Relaxed structures from a DFT study of these cases:
- HfCl4 adsorbed on a full inhibitor layer of acetylacetone (enol) (bound by Hacac → C5H7O2* + ½ H2; 3.4 per nm²) on bare TiN(100)
- the reaction HfCl4 → HfCl3* + Cl* at a full inhibitor layer of acetylacetone (enol) (bound by Hacac → C5H7O2* + ½ H2; 3.4 per nm²) on bare TiN(100)
- the reaction [C5H7O2]* + HfCl4 → Cl* + [C5H7O2]HfCl3* at a full inhibitor layer of acetylacetone (enol) (bound by Hacac → C5H7O2* + ½ H2; 3.4 per nm²) on bare TiN(100)
- HfCl4 adsorbed on a full inhibitor layer of acetylacetone (enol) (bound by Hacac → C5H7O2* + ½ H2; 3.4 per nm²), less one molecule per cell, on bare TiN(100)
- the reaction HfCl4 → HfCl3* + Cl* at a full inhibitor layer of acetylacetone (enol) (bound by Hacac → C5H7O2* + ½ H2; 3.4 per nm²), less one molecule per cell, on bare TiN(100)
- the reaction HfCl4 → HfCl4* (between the inhibitors) at a full inhibitor layer of acetylacetone (enol) (bound by Hacac → C5H7O2* + ½ H2; 3.4 per nm²), less one molecule per cell, on bare TiN(100)
- the reaction [C5H7O2]* + HfCl4 → Cl* + [C5H7O2]HfCl3* at a full inhibitor layer of acetylacetone (enol) (bound by Hacac → C5H7O2* + ½ H2; 3.4 per nm²), less one molecule per cell, on bare TiN(100)

They can include metastable forms and reference structures, such as a clean host or a free molecule. Learned potentials proposed many of the starting structures, and made any amorphous part.

A slab (C25Cl4H35HfN80O10Ti80), relaxed in r2SCAN+rVV10 with the first 80 atoms held:
235
Lattice="13.3585 0 0 0 13.3585 0 0 0 30" pbc="T T F"
N 0 0 6
N 6.679 0 6
Ti 4.676 0.668 6
Ti 11.355 0.668 6
N 2.672 1.336 6
N 9.351 1.336 6
Ti 0.668 2.004 6
Ti 7.347 2.004 6
N 5.343 2.672 6
N 12.023 2.672 6
Ti 3.34 3.34 6
Ti 10.019 3.34 6
N 1.336 4.008 6
N 8.015 4.008 6
Ti 6.011 4.676 6
Ti 12.691 4.676 6
N 4.008 5.343 6
N 10.687 5.343 6
Ti 2.004 6.011 6
Ti 8.683 6.011 6
N 0 6.679 6
N 6.679 6.679 6
Ti 4.676 7.347 6
Ti 11.355 7.347 6
N 2.672 8.015 6
N 9.351 8.015 6
Ti 0.668 8.683 6
Ti 7.347 8.683 6
N 5.343 9.351 6
N 12.023 9.351 6
Ti 3.34 10.019 6
Ti 10.019 10.019 6
N 1.336 10.687 6
N 8.015 10.687 6
Ti 6.011 11.355 6
Ti 12.691 11.355 6
N 4.008 12.023 6
N 10.687 12.023 6
Ti 2.004 12.691 6
Ti 8.683 12.691 6
Ti 0 0 8.112
Ti 6.679 0 8.112
N 4.676 0.668 8.112
N 11.355 0.668 8.112
Ti 2.672 1.336 8.112
Ti 9.351 1.336 8.112
N 0.668 2.004 8.112
N 7.347 2.004 8.112
Ti 5.343 2.672 8.112
Ti 12.023 2.672 8.112
N 3.34 3.34 8.112
N 10.019 3.34 8.112
Ti 1.336 4.008 8.112
Ti 8.015 4.008 8.112
N 6.011 4.676 8.112
N 12.691 4.676 8.112
Ti 4.008 5.343 8.112
Ti 10.687 5.343 8.112
N 2.004 6.011 8.112
N 8.683 6.011 8.112
Ti 0 6.679 8.112
Ti 6.679 6.679 8.112
N 4.676 7.347 8.112
N 11.355 7.347 8.112
Ti 2.672 8.015 8.112
Ti 9.351 8.015 8.112
N 0.668 8.683 8.112
N 7.347 8.683 8.112
Ti 5.343 9.351 8.112
Ti 12.023 9.351 8.112
N 3.34 10.019 8.112
N 10.019 10.019 8.112
Ti 1.336 10.687 8.112
Ti 8.015 10.687 8.112
N 6.011 11.355 8.112
N 12.691 11.355 8.112
Ti 4.008 12.023 8.112
Ti 10.687 12.023 8.112
N 2.004 12.691 8.112
N 8.683 12.691 8.112
N 0.003 0.008 10.242
N 6.677 0.005 10.236
Ti 4.644 0.669 10.227
Ti 11.319 0.659 10.233
Ti 0.696 2.014 10.228
Ti 7.371 2.013 10.238
N 5.343 2.677 10.243
Ti 3.318 3.33 10.239
Ti 6.041 4.692 10.219
Ti 12.698 4.686 10.239
N 4.005 5.341 10.244
Ti 1.972 6.02 10.232
Ti 8.67 5.987 10.207
Ti 11.378 7.315 10.228
Ti 4.669 7.352 10.22
N 9.363 8.015 10.234
Ti 0.691 8.67 10.228
Ti 7.345 8.653 10.195
N 12.031 9.344 10.234
N 5.341 9.353 10.234
Ti 3.319 10.028 10.221
Ti 10.029 10.049 10.212
N 8.013 10.687 10.237
Ti 5.994 11.362 10.221
Ti 12.706 11.355 10.21
Ti 2.032 12.686 10.23
Ti 8.711 12.706 10.213
N 2.671 1.335 10.274
N 9.35 1.342 10.284
N 12.017 2.671 10.254
Ti 9.996 3.346 10.255
N 1.331 4.012 10.262
N 8.012 4.003 10.27
N 10.685 5.336 10.263
N 6.674 6.681 10.251
N 13.357 6.679 10.274
N 2.676 8.013 10.265
N 1.336 10.687 10.261
N 4.011 12.02 10.261
N 10.699 12.022 10.252
Ti 5.333 2.672 12.246
Ti 12 2.667 12.24
Ti 4.012 5.365 12.223
N 8.677 6.033 12.236
Ti 9.355 8.014 12.213
Ti 5.356 9.35 12.215
Ti 12.022 9.351 12.213
Ti 8.032 10.693 12.219
Ti 6.669 13.344 12.211
Ti 0.003 13.356 12.218
N 4.7 0.672 12.328
N 0.654 1.993 12.328
N 7.334 1.994 12.334
N 5.985 4.687 12.311
N 12.658 4.669 12.32
N 2.022 6.011 12.306
N 4.684 7.348 12.315
N 11.351 7.371 12.323
N 0.659 8.681 12.298
N 7.363 8.709 12.301
N 3.361 10.014 12.288
N 10.016 9.999 12.332
N 6.04 11.344 12.347
N 12.701 11.355 12.294
N 1.99 12.695 12.312
N 8.673 12.663 12.301
N 11.37 0.67 12.358
Ti 2.678 1.319 12.448
N 10.012 3.332 12.393
N 3.349 3.357 12.355
Ti 1.35 3.992 12.41
Ti 8.005 4.011 12.431
Ti 10.666 5.357 12.365
Ti 2.674 8.031 12.438
Ti 1.34 10.69 12.427
Ti 4.006 12.015 12.419
Ti 10.719 12.02 12.391
Ti 9.337 1.3 12.452
Ti 0.003 6.677 12.454
Ti 6.703 6.699 12.484
O 1.15 4.095 14.342
O 6.772 6.874 14.325
O 1.341 10.626 14.349
O 2.761 1.253 14.441
H 4.92 2.982 14.429
O 7.736 4.262 14.425
O 0.017 6.702 14.432
O 2.671 8.101 14.368
O 10.807 11.874 14.36
O 4.036 12.021 14.359
O 9.095 0.95 14.491
H 6.429 2.012 14.646
Cl 10.248 5.81 14.765
H 12.194 2.347 14.919
H 10.411 9.362 15.006
H 0.518 1.778 15.088
C 5.824 2.816 15.059
C 0.26 3.9 15.246
C 6.615 4.059 15.241
C 9.924 11.436 15.182
C 8.637 0.225 15.418
C 13.144 2.492 15.457
C 6.25 6.545 15.491
C 3.187 1.2 15.64
C 13.057 6.289 15.593
C 2.442 8.189 15.617
C 1.363 10.454 15.609
C 8.837 12.186 15.6
C 4.301 12.308 15.569
H 5.948 10.975 15.75
C 6.008 5.231 15.818
C 10.184 10.09 15.79
H 5.199 8.348 15.879
H 5.422 2.469 16.01
H 2.853 3.291 15.961
C 13.092 4.941 15.994
H 3.679 6.511 16.045
H 13.091 11.753 16.021
H 12.574 8.294 16.127
C 3.912 0.135 16.195
C 1.893 9.321 16.237
H 1.973 6.235 16.309
C 5.072 11.273 16.332
H 1.319 12.468 16.278
H 7.663 1.905 16.356
Hf 8.446 4.686 16.397
C 2.771 6.975 16.43
C 5.939 7.708 16.37
H 9.357 9.717 16.391
H 11.07 10.159 16.426
H 4.445 10.386 16.449
C 0.734 11.553 16.414
H 8.244 11.747 16.394
C 7.819 0.848 16.511
H 12.885 2.303 16.498
C 2.877 2.368 16.54
H 6.847 8.298 16.522
H 6.855 0.339 16.6
C 12.572 7.306 16.58
H 5.434 5.041 16.721
Cl 10.198 3.121 16.779
H 12.519 4.692 16.878
H 11.561 7.051 16.909
H 1.889 2.234 16.987
H 4.201 0.248 17.232
H 5.569 7.398 17.346
H 1.8 9.281 17.314
H 5.383 11.618 17.317
H 3.595 2.448 17.355
H 8.335 0.728 17.466
Cl 8.904 6.764 17.536
H 2.879 7.197 17.491
H 13.212 7.313 17.465
H 0.68 11.321 17.476
Cl 7.342 3.829 18.381

A slab (C25Cl4H35HfN80O10Ti80), relaxed in r2SCAN+rVV10 with the first 80 atoms held:
235
Lattice="13.3585 0 0 0 13.3585 0 0 0 30" pbc="T T F"
N 0 0 6
N 6.679 0 6
Ti 4.676 0.668 6
Ti 11.355 0.668 6
N 2.672 1.336 6
N 9.351 1.336 6
Ti 0.668 2.004 6
Ti 7.347 2.004 6
N 5.343 2.672 6
N 12.023 2.672 6
Ti 3.34 3.34 6
Ti 10.019 3.34 6
N 1.336 4.008 6
N 8.015 4.008 6
Ti 6.011 4.676 6
Ti 12.691 4.676 6
N 4.008 5.343 6
N 10.687 5.343 6
Ti 2.004 6.011 6
Ti 8.683 6.011 6
N 0 6.679 6
N 6.679 6.679 6
Ti 4.676 7.347 6
Ti 11.355 7.347 6
N 2.672 8.015 6
N 9.351 8.015 6
Ti 0.668 8.683 6
Ti 7.347 8.683 6
N 5.343 9.351 6
N 12.023 9.351 6
Ti 3.34 10.019 6
Ti 10.019 10.019 6
N 1.336 10.687 6
N 8.015 10.687 6
Ti 6.011 11.355 6
Ti 12.691 11.355 6
N 4.008 12.023 6
N 10.687 12.023 6
Ti 2.004 12.691 6
Ti 8.683 12.691 6
Ti 0 0 8.112
Ti 6.679 0 8.112
N 4.676 0.668 8.112
N 11.355 0.668 8.112
Ti 2.672 1.336 8.112
Ti 9.351 1.336 8.112
N 0.668 2.004 8.112
N 7.347 2.004 8.112
Ti 5.343 2.672 8.112
Ti 12.023 2.672 8.112
N 3.34 3.34 8.112
N 10.019 3.34 8.112
Ti 1.336 4.008 8.112
Ti 8.015 4.008 8.112
N 6.011 4.676 8.112
N 12.691 4.676 8.112
Ti 4.008 5.343 8.112
Ti 10.687 5.343 8.112
N 2.004 6.011 8.112
N 8.683 6.011 8.112
Ti 0 6.679 8.112
Ti 6.679 6.679 8.112
N 4.676 7.347 8.112
N 11.355 7.347 8.112
Ti 2.672 8.015 8.112
Ti 9.351 8.015 8.112
N 0.668 8.683 8.112
N 7.347 8.683 8.112
Ti 5.343 9.351 8.112
Ti 12.023 9.351 8.112
N 3.34 10.019 8.112
N 10.019 10.019 8.112
Ti 1.336 10.687 8.112
Ti 8.015 10.687 8.112
N 6.011 11.355 8.112
N 12.691 11.355 8.112
Ti 4.008 12.023 8.112
Ti 10.687 12.023 8.112
N 2.004 12.691 8.112
N 8.683 12.691 8.112
N 0.003 0.006 10.238
N 6.677 0.003 10.239
Ti 4.641 0.662 10.226
Ti 11.321 0.652 10.22
Ti 0.698 2.014 10.225
Ti 7.367 2.008 10.235
N 5.342 2.676 10.239
N 12.022 2.671 10.244
Ti 3.315 3.332 10.243
Ti 10.001 3.34 10.243
Ti 6.043 4.712 10.216
Ti 12.705 4.692 10.236
N 4.005 5.344 10.24
Ti 1.977 6.023 10.238
Ti 8.669 5.99 10.211
Ti 11.375 7.316 10.229
Ti 4.674 7.354 10.236
N 9.362 8.015 10.241
Ti 7.338 8.64 10.202
Ti 0.687 8.668 10.231
N 12.028 9.343 10.238
N 5.34 9.353 10.238
Ti 3.317 10.028 10.226
Ti 10.028 10.047 10.218
N 8.011 10.684 10.238
Ti 5.992 11.36 10.222
Ti 12.703 11.351 10.212
Ti 2.033 12.688 10.228
Ti 8.711 12.706 10.219
N 2.672 1.336 10.274
N 9.349 1.34 10.274
N 1.334 4.014 10.266
N 8.013 4 10.268
N 10.686 5.334 10.257
N 6.676 6.685 10.259
N 13.357 6.681 10.277
N 2.675 8.016 10.271
N 1.335 10.686 10.26
N 4.01 12.019 10.264
N 10.695 12.02 10.256
Ti 5.319 2.665 12.227
Ti 12.01 2.667 12.225
Ti 4.027 5.369 12.222
N 8.703 6.002 12.224
Ti 9.369 8.017 12.224
Ti 5.338 9.349 12.226
Ti 12.019 9.354 12.221
Ti 8.03 10.687 12.212
Ti 0.001 13.353 12.21
Ti 6.678 13.354 12.214
N 4.694 0.674 12.334
N 11.38 0.675 12.319
N 0.653 1.992 12.323
N 6.008 4.689 12.262
N 12.663 4.668 12.311
N 2.024 6.011 12.315
N 4.663 7.357 12.304
N 11.344 7.364 12.339
N 0.654 8.686 12.3
N 7.348 8.702 12.317
N 3.356 10.015 12.304
N 6.04 11.346 12.344
N 12.696 11.357 12.292
N 1.991 12.696 12.309
N 8.668 12.666 12.32
Ti 2.669 1.32 12.447
Ti 9.355 1.324 12.443
N 7.327 1.996 12.353
N 10.014 3.324 12.356
N 3.356 3.357 12.369
Ti 1.35 3.995 12.412
Ti 7.986 3.989 12.376
Ti 10.662 5.346 12.361
N 10.013 10.001 12.357
Ti 1.338 10.695 12.416
Ti 4.008 12.023 12.417
Ti 10.71 12.022 12.406
Ti 13.356 6.679 12.464
Ti 2.663 8.031 12.457
Ti 6.748 6.739 12.599
O 1.328 10.688 14.342
O 9.363 1.054 14.405
O 1.097 4.081 14.358
O 0.032 6.718 14.428
O 7.633 6.854 14.414
O 2.615 8.108 14.407
O 4.079 12.049 14.368
O 10.854 11.986 14.363
O 2.686 1.258 14.462
H 5.651 2.381 14.517
O 7.491 4.23 14.542
C 6.272 6.951 14.704
Cl 10.332 5.429 14.768
H 11.954 2.608 14.865
C 6.187 4.425 14.905
H 4.821 8.54 14.9
H 4.297 3.438 15.029
C 5.66 5.685 15.046
H 6.538 9.022 14.977
H 0.185 1.802 15.067
C 5.355 3.221 15.167
C 0.197 3.949 15.259
C 5.811 8.262 15.27
C 12.904 2.606 15.428
C 8.889 0.513 15.454
H 4.668 5.737 15.478
C 10.331 11.833 15.515
C 4.466 12.428 15.519
H 6.795 0.742 15.582
C 13.096 6.344 15.612
C 1.441 10.585 15.603
H 6.291 11.337 15.604
C 3.12 1.19 15.655
C 2.407 8.268 15.654
H 10.31 9.731 15.791
H 7.72 2.226 15.875
H 0.045 12.158 15.946
C 13.133 5.012 16.046
H 2.526 6.169 15.999
C 4.028 0.236 16.145
C 7.69 1.158 16.064
Hf 8.046 5.613 16.122
C 9.382 12.702 16.051
H 5.501 2.827 16.177
H 2.394 3.146 16.169
C 1.947 9.453 16.246
H 11.836 10.498 16.202
C 5.418 11.52 16.237
H 11.479 7.5 16.315
H 13.036 8.34 16.342
C 10.753 10.612 16.267
H 5.777 8.259 16.367
H 4.935 10.554 16.403
C 0.955 11.76 16.4
H 1.714 12.547 16.355
H 12.596 2.435 16.461
C 2.703 7.097 16.546
C 12.547 7.386 16.528
C 2.599 2.193 16.65
H 12.561 4.789 16.938
H 3.748 7.117 16.873
Cl 9.02 7.653 16.99
H 8.96 12.435 17.01
H 7.611 0.964 17.133
H 1.657 1.824 17.067
H 4.365 0.384 17.162
H 5.746 11.928 17.191
H 1.896 9.451 17.328
H 10.437 10.618 17.308
Cl 9.223 3.927 17.371
H 2.085 7.109 17.443
H 0.776 11.513 17.445
H 3.291 2.332 17.479
H 12.641 7.104 17.576
Cl 6.454 5.763 17.96

A slab (C25H35N80O10Ti80), relaxed in r2SCAN+rVV10 with the first 80 atoms held:
230
Lattice="13.3585 0 0 0 13.3585 0 0 0 25" pbc="T T F"
N 0 0 6
N 6.679 0 6
Ti 4.676 0.668 6
Ti 11.355 0.668 6
N 2.672 1.336 6
N 9.351 1.336 6
Ti 0.668 2.004 6
Ti 7.347 2.004 6
N 5.343 2.672 6
N 12.023 2.672 6
Ti 3.34 3.34 6
Ti 10.019 3.34 6
N 1.336 4.008 6
N 8.015 4.008 6
Ti 6.011 4.676 6
Ti 12.691 4.676 6
N 4.008 5.343 6
N 10.687 5.343 6
Ti 2.004 6.011 6
Ti 8.683 6.011 6
N 0 6.679 6
N 6.679 6.679 6
Ti 4.676 7.347 6
Ti 11.355 7.347 6
N 2.672 8.015 6
N 9.351 8.015 6
Ti 0.668 8.683 6
Ti 7.347 8.683 6
N 5.343 9.351 6
N 12.023 9.351 6
Ti 3.34 10.019 6
Ti 10.019 10.019 6
N 1.336 10.687 6
N 8.015 10.687 6
Ti 6.011 11.355 6
Ti 12.691 11.355 6
N 4.008 12.023 6
N 10.687 12.023 6
Ti 2.004 12.691 6
Ti 8.683 12.691 6
Ti 0 0 8.112
Ti 6.679 0 8.112
N 4.676 0.668 8.112
N 11.355 0.668 8.112
Ti 2.672 1.336 8.112
Ti 9.351 1.336 8.112
N 0.668 2.004 8.112
N 7.347 2.004 8.112
Ti 5.343 2.672 8.112
Ti 12.023 2.672 8.112
N 3.34 3.34 8.112
N 10.019 3.34 8.112
Ti 1.336 4.008 8.112
Ti 8.015 4.008 8.112
N 6.011 4.676 8.112
N 12.691 4.676 8.112
Ti 4.008 5.343 8.112
Ti 10.687 5.343 8.112
N 2.004 6.011 8.112
N 8.683 6.011 8.112
Ti 0 6.679 8.112
Ti 6.679 6.679 8.112
N 4.676 7.347 8.112
N 11.355 7.347 8.112
Ti 2.672 8.015 8.112
Ti 9.351 8.015 8.112
N 0.668 8.683 8.112
N 7.347 8.683 8.112
Ti 5.343 9.351 8.112
Ti 12.023 9.351 8.112
N 3.34 10.019 8.112
N 10.019 10.019 8.112
Ti 1.336 10.687 8.112
Ti 8.015 10.687 8.112
N 6.011 11.355 8.112
N 12.691 11.355 8.112
Ti 4.008 12.023 8.112
Ti 10.687 12.023 8.112
N 2.004 12.691 8.112
N 8.683 12.691 8.112
N 0.001 0.001 10.243
N 6.678 0.005 10.242
Ti 4.64 0.662 10.223
Ti 11.32 0.652 10.225
Ti 0.7 2.004 10.229
Ti 7.376 2.01 10.232
N 5.342 2.675 10.24
N 12.022 2.668 10.236
Ti 3.31 3.336 10.237
Ti 9.989 3.33 10.23
Ti 6.042 4.693 10.224
Ti 12.723 4.682 10.215
N 4.006 5.341 10.248
N 10.688 5.338 10.239
Ti 1.981 6.022 10.232
Ti 8.656 5.999 10.214
Ti 4.671 7.35 10.234
Ti 11.378 7.341 10.221
N 9.359 8.015 10.234
Ti 0.693 8.674 10.228
Ti 7.342 8.657 10.206
N 12.03 9.349 10.237
N 5.339 9.352 10.239
Ti 3.321 10.029 10.228
Ti 10.027 10.047 10.208
N 8.01 10.689 10.236
Ti 5.99 11.361 10.223
Ti 12.697 11.35 10.23
Ti 2.031 12.682 10.23
Ti 8.712 12.706 10.22
N 2.672 1.334 10.27
N 9.351 1.338 10.268
N 1.336 4.01 10.264
N 8.013 4.006 10.26
N -0.001 6.684 10.261
N 6.671 6.681 10.257
N 2.677 8.014 10.268
N 1.333 10.687 10.265
N 4.01 12.019 10.263
N 10.695 12.021 10.259
Ti 5.338 2.675 12.214
Ti 12.012 2.669 12.208
Ti 10.683 5.348 12.218
Ti 4.008 5.356 12.232
Ti 9.35 8.017 12.208
Ti 5.353 9.346 12.224
Ti 12.02 9.352 12.221
Ti 8.021 10.683 12.21
Ti 13.355 13.347 12.219
Ti 6.679 13.352 12.218
N 4.699 0.675 12.327
N 11.377 0.67 12.332
N 0.65 1.995 12.335
N 7.327 1.996 12.342
N 5.986 4.675 12.32
N 12.662 4.671 12.297
N 2.016 6.005 12.324
N 8.707 6.024 12.32
N 4.681 7.346 12.343
N 11.331 7.352 12.346
N 0.655 8.683 12.302
N 7.361 8.703 12.33
N 3.358 10.011 12.301
N 10.013 9.995 12.339
N 12.689 11.352 12.331
N 1.989 12.695 12.309
N 8.662 12.68 12.325
Ti 2.671 1.327 12.432
Ti 9.356 1.328 12.432
N 3.352 3.354 12.369
N 10.035 3.353 12.357
Ti 1.337 3.999 12.39
Ti 8.023 4.004 12.39
Ti 0.009 6.676 12.393
Ti 6.703 6.68 12.398
Ti 2.68 8.025 12.433
Ti 1.342 10.683 12.425
N 6.038 11.345 12.352
Ti 4.006 12.021 12.414
Ti 10.683 12.022 12.415
O 2.758 1.264 14.424
O 9.467 1.286 14.42
O 0.996 4.109 14.403
O 7.755 4.162 14.376
O 13.224 6.719 14.403
O 6.764 6.829 14.411
O 2.62 8.075 14.389
O 1.336 10.642 14.373
O 4.033 12.034 14.37
O 10.611 11.981 14.379
H 12.085 2.122 14.811
H 5.433 2.394 14.836
H 0.443 1.762 15.092
C 13.334 3.86 15.115
H 7.087 1.871 15.173
C 6.802 4.001 15.2
C 12.517 6.211 15.33
C 12.981 2.415 15.381
C 6.324 2.597 15.45
H 10.983 7.681 15.37
C 6.302 6.416 15.518
C 3.221 1.248 15.608
C 2.183 8.069 15.583
C 1.254 10.402 15.615
C 10.449 12.107 15.63
C 4.245 12.312 15.587
C 9.735 1.153 15.653
C 12.502 4.851 15.664
H 3.205 3.373 15.824
H 1.829 5.993 15.78
H 9.666 3.273 15.903
C 6.182 5.064 15.873
H 5.813 10.902 15.885
H 5.087 8.108 15.969
H 13.241 11.997 15.988
C 11.642 7.173 16.081
H 11.531 10.325 16.108
C 3.902 0.171 16.193
C 1.593 9.177 16.211
H 9.786 10.183 16.243
H 3.411 6.493 16.337
C 2.356 6.777 16.329
C 10.12 13.309 16.267
H 12.711 2.259 16.428
C 2.993 2.49 16.431
H 11.769 4.53 16.394
H 4.23 10.367 16.438
C 10.632 10.85 16.437
C 4.903 11.229 16.395
H 5.998 2.449 16.48
C 9.58 2.379 16.519
C 5.848 7.495 16.461
H 12.278 7.943 16.527
C 0.758 11.544 16.46
H 1.535 12.315 16.496
H 1.942 2.56 16.721
H 5.573 4.823 16.737
H 6.697 8.15 16.671
H 11.044 6.693 16.854
H 8.589 2.393 16.983
H 4.188 0.289 17.23
H 10.316 2.394 17.324
H 3.6 2.498 17.336
H 1.381 9.077 17.268
H 10.166 13.315 17.349
H 1.984 6.826 17.352
H 5.457 7.106 17.4
H 5.144 11.544 17.409
H 10.686 11.04 17.509
H 0.515 11.241 17.478
